Relaxed structures: Fm-3m Ca(111) on P63/mmc InSe(0001)

1 cell of Ca(111) on 1 of InSe(0001), with [1-10] along [11-20]; the film is strained by +2.5% and +2.5% in the plane and −0.7% along its normal. The learned potential PET-MAD placed the film on the substrate, for up to three pairs of terminations. DFT then relaxed up to 6 Å on each side of the interface, with the rest of the substrate held and the rest of the film rigid, and the same atoms of each slab alone.

The strained slab of Fm-3m Ca(111) alone (Ca4), relaxed in r2SCAN+rVV10:
4
Lattice="4.0256 0 0 -2.0128 3.4863 0 0 0 22.4" pbc="T T F"
Ca 2.049 1.144 6.512
Ca -1.972 3.48 9.608
Ca 0.05 2.326 12.776
Ca 2.06 1.174 15.888
